Relaxed surfaces of Ac3MgIr (R3m)

Miller indices refer to the conventional cell with roughly a = 10.6 Å, c = 25.9 Å. A slab's termination, or an adsorbate's site, needn't be the most stable one. Unless it was free, the lattice is the bulk crystal's, which may come from another functional.

A (10-11) slab (30 Ac, 10 Ir and 10 Mg atoms), relaxed in r2SCAN+rVV10 with the first 21 atoms held:
50
Lattice="10.5491 0 0 -5.2745 9.1489 0 0 0 31.2772" pbc="T T F"
Ac -1.957 5.035 12.468
Ac 1.957 5.035 12.468
Ac 0 8.49 12.509
Ir 5.275 9.088 13.069
Mg 3.698 2.257 14.515
Mg 6.851 2.257 14.515
Mg 5.275 5.078 14.485
Ir 0 6.264 14.497
Ac 0 2.373 14.658
Ac -3.084 8.09 14.762
Ac 3.084 8.09 14.762
Ac -1.963 5.071 16.515
Ac 1.963 5.071 16.515
Mg 0 8.189 16.616
Mg 5.275 3.166 17.09
Ac 2.008 1.224 17.845
Ac 8.541 1.224 17.845
Ac 5.275 6.948 17.887
Ir -2.285 7.582 18.229
Ir 2.285 7.582 18.229
Ir 0 3.527 18.261
Ac 3.329 2.076 7.931
Ac 7.22 2.076 7.931
Mg 5.275 5.143 8.355
Mg 0 0.085 8.516
Ac -1.985 7.232 9.074
Ac 1.985 7.232 9.074
Ac 0 3.873 9.265
Ir 5.275 0.486 9.662
Ir 2.982 4.348 9.782
Ir 7.568 4.348 9.782
Ac 5.275 3.05 11.179
Ac 5.275 6.826 11.294
Ac 2.02 1.206 11.363
Ac 8.529 1.206 11.363
Ac 0 6.22 19.672
Ac 5.275 0.819 19.998
Ac 3.324 4.229 20.189
Ac 7.225 4.229 20.189
Ac 0 2.394 21.052
Ac -3.302 8.064 21.056
Ac 3.302 8.064 21.056
Ir 5.275 3.043 22.104
Ir 0 0.126 22.766
Mg -1.555 5.295 23.026
Mg 1.555 5.295 23.026
Mg 0 8.004 22.971
Ac 2.974 1.78 23.427
Ac 7.575 1.78 23.427
Ac 5.275 5.68 23.415

A (11-23) slab (45 Ac, 15 Ir and 15 Mg atoms), relaxed in r2SCAN+rVV10 with the first 29 atoms held:
75
Lattice="10.5605 0 0 5.2688 17.4954 0 0 0 29.0639" pbc="T T F"
Ac 2.086 1.341 12.127
Ac 8.676 1.388 12.148
Ac 5.35 3.544 12.164
Ir 10.719 6.738 12.4
Mg 12.386 8.991 12.979
Ac 8.704 8.917 13.137
Ac 13.84 12.273 13.252
Ac 7.347 12.484 13.253
Mg 5.4 6.964 13.581
Ac 8.676 4.928 13.817
Ac 2.086 4.973 13.84
Ir 5.239 14.324 14.037
Ac 5.396 0.372 14.288
Ir 10.719 10.871 14.35
Ir 3.078 2.253 14.9
Mg 5.4 9.816 14.926
Ir 7.732 2.23 14.951
Ac 10.631 13.88 14.978
Ac 7.347 16.1 14.958
Ac 13.84 16.235 15.12
Ac 10.641 1.945 15.553
Ac 10.759 7.621 15.883
Ac 5.396 3.922 15.963
Mg 3.825 7.438 16.271
Mg 7.056 7.416 16.319
Ac 8.676 10.929 16.648
Ac 12.647 10.882 16.627
Ac 5.35 13.085 16.664
Ir 10.719 16.279 16.9
Ac 14.4 16.985 8.405
Ac 2.993 2.778 8.756
Ac 7.216 3.061 8.771
Ir 5.461 14.662 8.819
Ac 7.584 12.739 9.065
Ac 13.769 12.802 9.105
Mg 10.622 15.017 9.068
Mg 7.428 16.655 9.058
Ir 5.115 4.705 9.521
Ac 10.639 8.705 9.793
Ir 10.899 1.251 9.907
Mg 5.381 0.359 10.331
Ac 7.206 6.636 10.269
Ac 10.503 4.393 10.51
Ac 3.171 6.664 10.601
Ir 8.251 10.331 10.675
Ir 13.042 10.422 10.769
Ac 5.31 9.897 11.06
Ac 10.644 12.015 11.494
Ac 5.345 15.549 11.466
Mg 9.077 15.427 11.732
Mg 12.278 15.45 11.716
Mg 7.169 1.089 17.494
Ac 3.383 0.972 17.575
Ac 8.673 4.478 17.739
Ac 2.099 4.646 17.841
Mg 5.414 16.462 18.011
Ac 8.645 14.44 18.329
Ac 12.699 14.485 18.316
Ac 5.341 9.899 18.587
Ir 10.594 6.579 18.708
Ir 5.364 2.888 18.908
Ir 13.699 11.775 19.125
Ir 7.602 11.726 19.155
Mg 10.705 1.894 19.382
Ac 5.472 5.796 19.527
Ac 12.629 8.402 19.739
Ac 8.652 8.53 19.736
Ac 10.789 17.011 20.139
Ac 10.721 11.841 20.171
Ac 5.38 13.183 20.568
Mg 7.046 16.91 20.581
Mg 14.393 16.908 20.559
Ac 7.425 2.632 20.925
Ac 3.427 2.71 21.061
Ac 10.543 5.13 21.106

A (01-15) slab (45 Ac, 15 Ir and 15 Mg atoms), relaxed in r2SCAN+rVV10 with the first 29 atoms held:
75
Lattice="10.5491 0 0 5.2745 17.5005 0 0 0 29.3374" pbc="T T F"
Ac 5.275 3.044 12.404
Ir 5.275 17.185 12.43
Ac 2.008 5.057 12.559
Ac 8.541 5.057 12.559
Mg 3.698 8.517 12.992
Mg 6.851 8.517 12.992
Ac 10.549 8.396 13.131
Ac 5.275 12.032 13.285
Ac 10.549 13.967 13.697
Ac 10.549 2.032 14.273
Mg 5.275 6.141 14.338
Ac 8.359 17.244 14.274
Ac 12.739 17.244 14.274
Ir 7.56 13.741 14.381
Ir 13.538 13.741 14.381
Mg 5.275 15.437 14.697
Ir 10.549 5.051 14.898
Ir 5.275 1.585 14.96
Ac 8.592 11.018 15.368
Ac 12.506 11.018 15.368
Mg 5.275 9.041 15.763
Ac 3.275 3.46 15.928
Ac 7.274 3.46 15.928
Ac 8.587 7.041 16.112
Ac 12.512 7.041 16.112
Ir 10.549 9.237 16.934
Ac 5.275 12.596 16.907
Ac 8.541 14.609 17.062
Ac 12.557 14.609 17.062
Ac 10.55 10.611 7.99
Ac 7.245 13.305 8.17
Ac 13.856 13.305 8.17
Ac 5.274 3.408 8.579
Ac 5.275 16.682 8.566
Mg 8.96 16.555 8.666
Mg 12.141 16.553 8.665
Ac 10.552 4.067 8.951
Ac 2.247 7.345 9.482
Ac 8.304 7.343 9.48
Ac 5.274 10.157 9.737
Mg 10.55 14.025 9.803
Ir 2.989 4.388 10.072
Ir 7.56 4.389 10.071
Ir 10.55 9.165 10.331
Ir 5.275 13.032 10.339
Ac 2.016 1.508 10.838
Ac 8.534 1.509 10.836
Mg 5.275 6.13 10.937
Ac 8.599 11.286 11.306
Ac 12.5 11.288 11.308
Mg 10.549 17.009 11.315
Ac 7.232 15.034 11.608
Ac 13.867 15.034 11.609
Mg 1.558 0.481 17.498
Mg 8.992 0.48 17.498
Ac 5.274 0.404 17.624
Ac 10.55 3.946 17.743
Ac 5.275 6.018 18.186
Ir 2.451 5.501 18.497
Ir 8.099 5.494 18.495
Ac 10.549 11.612 18.73
Ac 3.142 9.289 18.871
Ac 7.404 9.292 18.87
Mg 5.275 15.613 18.942
Mg 10.547 7.16 19.023
Ir 10.548 14.779 19.245
Ir 5.274 11.177 19.566
Mg 10.549 1.071 20.161
Ac 3.1 3.289 20.209
Ac 7.451 3.288 20.211
Ir 5.275 1.342 20.346
Ac 7.32 12.918 20.402
Ac 13.778 12.916 20.405
Ac 8.593 16.676 20.549
Ac 12.506 16.675 20.548

A (0001) slab (30 Ac, 10 Ir and 10 Mg atoms), relaxed in r2SCAN+rVV10 with the first 21 atoms held:
50
Lattice="10.5491 0 0 -5.2745 9.1358 0 0 0 31.1285" pbc="T T F"
Ac 2.008 1.159 12.457
Ac 8.541 1.159 12.457
Ac 5.275 6.817 12.457
Ir 0 6.091 12.835
Ir 0 0 14.49
Mg 5.275 1.225 14.54
Mg 3.698 3.956 14.54
Mg 6.851 3.956 14.54
Ac 0 3.782 14.601
Ac -1.999 7.245 14.601
Ac 1.999 7.245 14.601
Ac 1.963 1.133 16.527
Ac 8.587 1.133 16.527
Ac 5.275 6.87 16.527
Mg 5.275 3.045 17.209
Ac -1.957 4.961 17.84
Ac 1.957 4.961 17.84
Ac 0 8.35 17.84
Ir 0 2.639 18.324
Ir -2.989 7.816 18.324
Ir 2.989 7.816 18.324
Ac 5.275 0.79 7.972
Ac 3.321 4.173 7.972
Ac 7.228 4.173 7.972
Mg 0 6.091 8.644
Ac 0 2.218 9.189
Ac -3.353 8.027 9.189
Ac 3.353 8.027 9.189
Ir 3.034 1.752 9.753
Ir 7.515 1.752 9.753
Ir 5.275 5.632 9.753
Mg 5.275 3.045 10.826
Ac -2.197 4.822 11.347
Ac 2.197 4.822 11.347
Ac 0 8.627 11.347
Mg 0 0 19.458
Ac 3.237 1.869 20.134
Ac 7.312 1.869 20.134
Ac 5.275 5.398 20.134
Ac 0 3.747 21.031
Ac -2.03 7.262 21.031
Ac 2.03 7.262 21.031
Ir 5.275 3.045 22.044
Ir 0 6.091 22.682
Mg 1.534 0.886 23.032
Mg 9.015 0.886 23.032
Mg 5.275 7.364 23.032
Ac 5.275 0.422 23.377
Ac 3.003 4.357 23.377
Ac 7.546 4.357 23.377

A (01-12) slab (30 Ac, 10 Ir and 10 Mg atoms), relaxed in r2SCAN+rVV10 with the first 20 atoms held:
50
Lattice="10.5491 0 0 0 10.5605 0 0 0 29.7551" pbc="T T F"
Ir 0 5.239 12.636
Ac 1.999 7.347 12.712
Ac 8.55 7.347 12.712
Ac 2.19 3.28 12.801
Ac 8.359 3.28 12.801
Ac 0 0.07 13.677
Mg 5.275 1.826 13.954
Ac 5.275 8.704 14.129
Ir 2.989 0.158 14.392
Ir 7.56 0.158 14.392
Mg 3.698 5.4 15.363
Mg 6.851 5.4 15.363
Ac 0 5.35 15.54
Ac 2.008 2.086 16.447
Ac 8.541 2.086 16.447
Ac 1.957 8.676 16.445
Ac 8.592 8.676 16.445
Ac 5.275 0.199 17.165
Mg 5.275 3.825 17.594
Mg 5.275 7.056 17.647
Ac 5.275 0.123 7.934
Mg 1.607 0.13 8.097
Mg 8.942 0.13 8.097
Ac 3.348 3.27 8.975
Ac 7.201 3.27 8.975
Ac 3.33 7.533 8.984
Ac 7.22 7.533 8.984
Ac 0 5.28 9.828
Mg 0 9.02 10.186
Mg 0 1.726 10.261
Ir 5.275 2.425 11.02
Ir 5.275 8.372 11.026
Ac 3.302 0.114 11.328
Ac 7.247 0.114 11.328
Ac 5.275 5.375 11.737
Ir 0 7.731 18.453
Ir 0 2.986 18.633
Ac 2.017 5.352 18.601
Ac 8.532 5.352 18.601
Ac 0 0.087 19.261
Ir 5.275 0.046 20.124
Ac 3.28 2.12 20.225
Ac 7.269 2.12 20.225
Ac 3.198 8.545 20.319
Ac 7.351 8.545 20.319
Mg 0 7.051 21.083
Ac 5.275 5.381 21.346
Ir 2.374 5.555 21.294
Ir 8.175 5.555 21.294
Ac 0 3.762 21.606

A (02-21) slab (45 Ac, 15 Ir and 15 Mg atoms), relaxed in r2SCAN+rVV10 with the first 29 atoms held:
75
Lattice="10.5491 0 0 -5.2745 17.5211 0 0 0 29.3358" pbc="T T F"
Ac 0 8.448 12.398
Ir 5.275 11.65 12.439
Ac 3.318 6.257 12.634
Ac 7.231 6.257 12.634
Mg 1.577 2.832 13.051
Mg 8.972 2.832 13.051
Ac 5.275 2.862 13.232
Mg 5.275 16.519 13.298
Ac 0 14.813 13.795
Ac -1.999 11.431 14.321
Ac 1.999 11.431 14.321
Mg 0 5.303 14.411
Ac 5.275 9.245 14.369
Ir -2.989 15.196 14.405
Ir 2.989 15.196 14.405
Ir 5.275 6.33 15.005
Ac 5.275 13.262 15.025
Ir 0 9.491 15.15
Ac 3.267 0.295 15.443
Ac 7.282 0.295 15.443
Mg 0 2.357 15.74
Ac -2.19 7.789 16.134
Ac 2.19 7.789 16.134
Ac 3.312 4.299 16.176
Ac 7.237 4.299 16.176
Ir 5.275 2.095 16.937
Ac 5.275 16.415 16.897
Ac -1.957 14.224 17.133
Ac 1.957 14.224 17.133
Ac 5.28 0.305 8.184
Ac -3.327 15.521 8.233
Ac 3.333 15.52 8.235
Ac 5.274 12.184 8.718
Mg -1.583 12.265 8.706
Mg 1.586 12.267 8.704
Mg 0 8.567 9.053
Ac 5.277 7.107 9.168
Ac 3.317 3.715 9.622
Ac 7.234 3.713 9.624
Ac -0.002 1.161 9.822
Mg 0.002 14.756 9.945
Ir 2.248 7.117 10.166
Ir 8.303 7.12 10.166
Ir 5.279 15.845 10.401
Ir 5.274 1.754 10.534
Ac 0 5.304 10.536
Ac 3.26 9.827 10.901
Ac 7.288 9.828 10.902
Mg 0.001 11.897 11.333
Ac -2.148 17.413 11.573
Ac 2.147 17.413 11.576
Ac -3.312 13.829 11.686
Ac 3.313 13.831 11.687
Mg 3.719 10.785 17.571
Mg 6.829 10.784 17.571
Ac 0 10.838 17.723
Mg 5.275 7.181 17.769
Ac 0 5.377 18.351
Ir 2.902 5.791 18.597
Ir 7.649 5.787 18.599
Ac 0 17.27 18.776
Ac 2.056 1.991 18.882
Ac 8.49 1.992 18.883
Mg 5.273 13.243 18.928
Ir -0.002 14.075 19.367
Ir -0.001 0.098 19.645
Ac 5.273 4.277 19.592
Ac -2.315 8.108 20.209
Ac 2.312 8.108 20.211
Mg 5.272 10.287 20.192
Ir -0.001 9.969 20.435
Ac -3.194 15.898 20.436
Ac 3.193 15.898 20.437
Ac -1.952 12.133 20.636
Ac 1.95 12.134 20.636

A (02-27) slab (60 Ac, 20 Ir and 20 Mg atoms), relaxed in r2SCAN+rVV10 with the first 33 atoms held:
100
Lattice="10.5491 0 0 5.2745 27.4248 0 0 0 28.1917" pbc="T T F"
Mg 10.549 16.559 12.492
Ac 7.231 21.54 12.707
Ac 13.867 21.54 12.707
Ac 5.275 12.495 13.103
Ir 5.275 15.576 13.224
Ac 5.275 4.934 13.359
Ac 10.549 6.911 13.448
Mg 10.549 19.654 13.422
Ac 2.19 10.238 13.479
Ac 8.359 10.238 13.479
Mg 3.698 1.419 13.648
Mg 6.851 1.419 13.648
Ac 10.549 1.323 13.805
Ac 7.282 25.36 13.788
Ac 13.816 25.36 13.788
Ir 10.549 12.168 13.853
Ac 10.549 23.348 13.966
Ac 7.237 17.738 14.094
Ac 13.861 17.738 14.094
Ir 2.989 6.801 14.16
Ir 7.56 6.801 14.16
Mg 5.275 8.525 14.193
Ac 8.55 14.176 14.5
Ac 12.548 14.176 14.5
Ir 5.275 20.039 14.544
Mg 10.549 26.721 15.366
Ac 1.957 4.277 15.581
Ac 8.592 4.277 15.581
Ac 5.275 22.657 15.976
Ir 5.275 25.738 16.097
Ac 5.275 15.096 16.233
Mg 5.275 2.391 16.296
Ac 10.549 17.073 16.322
Ac 3.283 5.124 8.117
Ac 7.266 5.123 8.117
Mg 8.968 8.408 8.148
Mg 12.13 8.408 8.148
Ac 5.275 8.418 8.227
Ac 10.549 2.57 8.388
Mg 10.549 6.157 9.636
Ac 3.312 11.304 9.822
Ac 7.238 11.304 9.822
Ir 5.274 5.462 10.218
Ac 10.549 23.041 10.172
Ac 5.274 2.45 10.267
Ac 7.563 27.062 10.326
Ac 13.535 27.063 10.326
Ac 5.274 23.806 10.444
Mg 10.549 9.449 10.631
Ac 5.275 18.862 10.836
Ir 10.549 1.506 10.929
Mg 8.955 18.781 10.92
Mg 12.143 18.781 10.92
Ac 3.358 15.431 10.988
Ac 7.191 15.431 10.988
Ac 3.238 7.508 11.246
Ac 7.311 7.508 11.246
Ac 10.549 13.039 11.178
Ir 5.275 9.818 11.295
Ir 8.261 24.272 11.467
Ir 12.837 24.272 11.467
Ac 1.928 3.781 11.562
Ac 8.621 3.781 11.562
Mg 10.549 26.151 12.014
Mg 3.731 11.521 16.522
Mg 6.818 11.521 16.522
Ac 8.446 20.477 16.493
Ac 12.652 20.477 16.493
Ac 2.086 8.128 16.673
Ac 8.464 8.126 16.675
Ac 10.549 11.417 16.696
Ir 7.749 16.637 16.716
Ir 13.349 16.637 16.716
Ac 2.01 0.53 16.754
Ac 8.539 0.53 16.755
Ir 10.549 22.467 16.782
Mg 5.275 18.461 16.938
Ac 5.274 5.959 17.056
Ir 10.55 2.891 17.335
Ac 8.538 24.437 17.468
Ac 12.561 24.437 17.468
Mg 5.275 9.402 18.38
Ir 10.551 8.682 18.727
Ac 10.547 5.499 18.768
Ac 8.383 14.709 18.767
Ac 12.715 14.709 18.767
Mg 5.274 12.555 19.026
Ir 10.549 12.806 19.219
Ac 5.274 25.558 19.189
Ac 3.147 3.074 19.294
Ac 7.401 3.076 19.295
Ac 10.549 27.225 19.443
Ir 7.651 27.334 19.393
Ir 13.446 27.334 19.392
Mg 10.548 1.427 19.62
Ac 8.58 10.717 19.776
Ac 12.519 10.718 19.776
Ir 5.274 5.085 19.876
Ac 3.233 6.961 20.312
Ac 7.313 6.96 20.313

A (21-34) slab (60 Ac, 20 Ir and 20 Mg atoms), relaxed in r2SCAN+rVV10 with the first 44 atoms held:
100
Lattice="10.5605 0 0 -0.0228 25.8445 0 0 0 29.2009" pbc="T T F"
Ac 7.325 17.727 12.124
Ir 7.71 7.334 12.238
Ac 3.257 17.519 12.162
Ir 3.055 7.366 12.283
Ac 8.549 3.867 12.678
Mg 5.378 12.234 12.762
Ac 2.056 3.763 12.862
Ac 2.064 10.229 12.854
Ac 8.653 10.188 12.884
Ac 8.682 14.234 12.859
Mg 1.803 14.335 13.002
Mg 1.742 20.819 13.034
Mg 9.071 20.849 13.077
Ac 5.339 1.573 13.228
Ac 5.373 5.62 13.213
Ac 5.445 21.097 13.427
Ir 0.135 12.217 13.964
Ac 0.082 17.44 13.993
Mg 0.086 23.425 13.987
Ir 10.508 2.174 14.078
Ir 5.404 24.564 14.371
Ac 5.327 15.565 14.74
Ac 5.328 9.113 14.753
Ac 8.653 6.993 15.144
Ac 8.549 0.291 15.208
Ac 2.056 0.499 15.171
Ac 2.064 6.951 15.173
Ir 2.418 15.95 15.284
Ir 8.324 15.982 15.33
Ac 3.257 12.483 15.725
Mg 0.086 20.851 15.808
Ac 7.325 12.379 15.908
Ac 3.362 18.804 15.931
Ac 7.332 18.845 15.9
Ac 3.39 22.851 15.906
Mg 7.072 22.952 16.048
Mg 3.803 3.621 16.123
Mg 7.033 3.591 16.08
Ac 0.048 10.19 16.274
Ac 0.082 14.236 16.26
Ac 0.176 3.869 16.473
Ac 5.373 0.212 17.039
Mg 5.378 6.197 17.034
Ir 5.404 20.833 17.011
Ac 0.018 25.568 7.856
Ac 5.386 24.401 8.599
Ac 5.253 17.722 8.744
Ac 8.69 15.415 9.163
Ac 2.09 15.342 9.27
Ir 2.241 24.569 9.545
Ir 8.365 24.714 9.549
Ac 3.328 21.269 9.629
Ac 7.264 1.743 9.68
Mg 0.072 3.587 9.695
Ac 7.255 21.131 9.653
Ac 3.306 1.546 9.788
Ac 3.442 5.616 9.859
Mg 7.107 5.599 10.164
Mg 3.768 12.293 10.219
Mg 7.059 12.298 10.182
Ac 0.101 18.698 10.173
Ac -0.019 22.842 10.419
Ac 0.186 12.363 10.497
Ac 5.452 8.837 10.896
Ir 5.229 19.461 10.928
Mg 5.403 14.867 10.952
Ir 5.231 3.626 11.078
Ir 0.085 15.964 11.266
Ac -0.002 7.146 11.438
Ac 10.559 0.487 11.612
Ac 7.288 24.213 12.15
Ac 3.361 24.238 12.161
Ir 5.169 10.776 17.306
Ir 0.293 7.147 17.365
Ac 0.038 24.121 17.787
Ac 0.06 17.81 17.902
Ir 7.78 24.703 17.993
Ac 3.352 15.643 18.137
Ac 7.334 15.613 18.103
Ac 7.345 9.207 18.189
Ir 2.975 24.59 18.15
Ac 3.029 8.958 18.289
Mg 2.203 5.311 18.659
Mg 5.409 3.663 18.8
Ac 8.559 21.01 18.873
Mg 1.642 12.345 18.97
Mg 9.062 12.351 19.046
Ac 8.536 1.484 19.194
Ir 0.237 3.369 19.206
Ac 9.163 5.72 19.243
Ac 5.286 18.88 19.24
Ac 2.002 21.097 19.247
Ac 2.351 1.412 19.284
Ac 5.408 23.121 19.252
Ac 5.317 12.718 19.529
Mg 0.061 14.918 19.955
Ir 5.415 16.137 20.107
Ir 10.528 19.275 20.338
Ac 8.334 17.53 21.202
Ac 2.153 17.59 21.209

A (10-10) slab (60 Ac, 20 Ir and 20 Mg atoms), relaxed in r2SCAN+rVV10 with the first 40 atoms held:
100
Lattice="10.5491 0 0 0 25.8817 0 0 0 27.981" pbc="T T F"
Ac 3.318 7.09 12.075
Ac 7.231 7.09 12.075
Ac 3.084 0.58 12.21
Ac 7.465 0.58 12.21
Ir 2.989 16.202 12.265
Ir 7.56 16.202 12.265
Ac 1.999 12.479 12.836
Ac 8.55 12.479 12.836
Ac 2.008 18.962 12.831
Ac 8.541 18.962 12.831
Mg 5.275 21.045 12.766
Ac 1.963 23.032 12.857
Ac 8.587 23.032 12.857
Mg 1.577 3.79 13.08
Mg 8.972 3.79 13.08
Ac 5.275 14.405 13.211
Ac 5.275 3.851 13.254
Ac 5.275 10.335 13.264
Mg 0 0.057 13.991
Mg 0 6.46 13.991
Ir 0 10.712 13.991
Ir 0 20.994 13.991
Ir 5.275 7.574 14.397
Ac 5.275 17.834 14.507
Ac 5.275 24.345 14.776
Ac 1.957 15.718 15.12
Ac 8.592 15.718 15.12
Ac 2.19 9.207 15.255
Ac 8.359 9.207 15.255
Ir 2.285 24.829 15.31
Ir 8.264 24.829 15.31
Mg 0 3.79 15.811
Ac 3.267 1.708 15.877
Ac 7.282 1.708 15.877
Ac 3.312 5.777 15.903
Ac 7.237 5.777 15.903
Ac 3.275 21.106 15.882
Ac 7.274 21.106 15.882
Mg 3.698 12.417 16.125
Mg 6.851 12.417 16.125
Mg 0 15.831 8.381
Ac 5.275 7.152 8.461
Ac 5.275 0.504 8.76
Ir 5.275 16.444 8.799
Ac 2.806 18.051 9.025
Ac 7.743 18.051 9.025
Ac 1.916 24.22 9.127
Ac 8.633 24.22 9.127
Ir 2.536 7.315 9.496
Ir 8.013 7.315 9.496
Ac 3.28 3.996 9.605
Ac 7.269 3.996 9.605
Ac 3.323 10.314 9.653
Ac 7.226 10.314 9.653
Mg 0 12.621 9.705
Ac 3.394 14.414 9.773
Ac 7.155 14.414 9.773
Ac 0 5.957 9.908
Ir 0 18.086 9.999
Ac 0 20.932 10.067
Mg 3.704 21.273 10.137
Mg 6.845 21.273 10.137
Ac 0 1.67 10.276
Ir 5.275 2.264 10.873
Ir 5.275 12.286 11.034
Mg 5.275 23.739 11.053
Mg 5.275 17.248 11.23
Ir 0 24.834 11.263
Ac 0 9.27 11.463
Ac 0 15.805 11.718
Ac 0 23.036 16.221
Ac 0 12.499 16.323
Ac 0 18.93 16.253
Mg 5.275 8.826 16.984
Mg 5.275 14.944 17.04
Ir 5.275 19.434 17.181
Ac 0 0.711 17.406
Ir 5.275 3.917 17.485
Ir 0 15.968 17.525
Ac 0 7.157 17.839
Ir 2.864 7.573 18.077
Ir 7.685 7.573 18.077
Ac 3.174 17.727 18.076
Ac 7.375 17.727 18.076
Ac 3.195 24.403 18.093
Ac 7.354 24.403 18.093
Mg 5.275 12.244 18.762
Ac 2.212 4.112 18.891
Ac 8.337 4.112 18.891
Mg 1.551 20.938 18.98
Mg 8.998 20.938 18.98
Ir 0 12.025 19.118
Ac 1.947 14.19 19.073
Ac 8.602 14.19 19.073
Ac 2.313 10.143 19.249
Ac 8.237 10.143 19.249
Ac 5.275 1.839 19.323
Ac 5.275 21.291 19.317
Ac 5.275 6.409 19.404
Mg 0 17.68 19.594

A (12-35) slab (60 Ac, 20 Ir and 20 Mg atoms), relaxed in r2SCAN+rVV10 with the first 37 atoms held:
100
Lattice="10.5605 0 0 5.2688 27.4084 0 0 0 27.533" pbc="T T F"
Mg 10.669 20.07 11.631
Ac 3.28 4.961 12.449
Ac 7.347 5.169 12.415
Ir 5.427 26.769 12.517
Ac 10.665 10.65 12.553
Mg 1.826 1.679 12.719
Ir 8.347 12.606 12.847
Ac 10.619 23.58 12.808
Ac 8.704 1.632 12.887
Ir 5.239 7.113 12.886
Ir 2.441 12.591 12.901
Ac 5.468 18.063 12.936
Ac 7.355 21.402 13.134
Ac 13.945 21.451 13.147
Mg 9.094 17.946 13.349
Mg 12.325 17.932 13.399
Ac 7.347 9.016 13.504
Ac 5.349 12.409 13.542
Ac 3.28 9.176 13.641
Ac 10.665 14.427 13.621
Mg 10.669 27.187 13.645
Ir 10.719 3.759 13.762
Ac 10.631 6.83 13.888
Ac 13.945 25.217 14.212
Ac 7.355 25.265 14.227
Mg 5.4 2.813 14.504
Ac 3.28 15.111 15.321
Ac 7.347 15.32 15.287
Ir 10.719 9.512 15.39
Ac 10.665 20.8 15.425
Mg 12.386 11.83 15.591
Ac 5.35 6.322 15.681
Ir 8.347 22.756 15.72
Ac 0.199 0.805 15.808
Ac 8.704 11.782 15.759
Ir 5.239 17.264 15.759
Ir 13.001 22.741 15.773
Mg 10.699 6.727 8.168
Ac 3.037 4.352 8.305
Ac 7.676 4.472 8.343
Mg 10.692 9.877 9.005
Ac 8.239 22.332 9.531
Ac 12.414 22.579 9.503
Ac 10.579 0.733 9.569
Ac 10.704 13.456 9.738
Ac 3.838 19.126 9.704
Ir 10.341 24.319 10.009
Ac 5.267 7.699 10.111
Ir 2.436 2.471 10.249
Ir 8.241 2.497 10.207
Ac 7.516 11.304 10.326
Ac 3.254 11.347 10.358
Ir 5.51 16.98 10.38
Mg 7.524 18.859 10.395
Ac 12.43 26.331 10.441
Mg 8.974 7.728 10.473
Mg 1.713 7.723 10.595
Ac 5.308 2.282 10.728
Ac 8.408 26.458 10.743
Ac 10.653 4.298 10.798
Mg 10.679 17.017 10.81
Ir 5.668 21.001 10.949
Ac 5.188 24.153 11.038
Ac 7.527 15.083 11.23
Ac 3.349 15.162 11.283
Ac 8.696 4.194 15.944
Ac 2.074 4.131 15.963
Mg 3.808 0.693 16.297
Mg 7.053 0.682 16.302
Ac 10.649 24.687 16.309
Ac 7.42 19.176 16.395
Ac 5.383 22.593 16.411
Mg 5.432 9.866 16.467
Ir 10.707 13.868 16.744
Ac 13.779 19.333 16.66
Ac 10.635 16.98 17.028
Ac 8.655 7.917 17.09
Ac 2.144 7.952 17.098
Mg 5.436 12.926 17.368
Ir 10.835 19.787 17.93
Ac 5.362 3.447 18.132
Ac 13.902 25.414 18.25
Ir 3.165 5.405 18.272
Ir 7.593 5.371 18.289
Mg 12.27 22.159 18.331
Ac 7.447 25.53 18.271
Ac 10.814 10.718 18.517
Ac 5.366 16.402 18.453
Ir 0.086 0.128 18.664
Ac 8.924 21.931 18.677
Ac 12.725 13.941 18.788
Mg 3.852 10.676 18.914
Mg 7.087 10.694 18.929
Ac 8.725 14.004 18.859
Ir 10.645 24.369 19.053
Ac 2.021 2.11 19.316
Ac 8.72 2.16 19.26
Ac 10.69 5.596 19.292
Ac 5.399 7.024 19.496
Ac 10.714 27.009 19.71
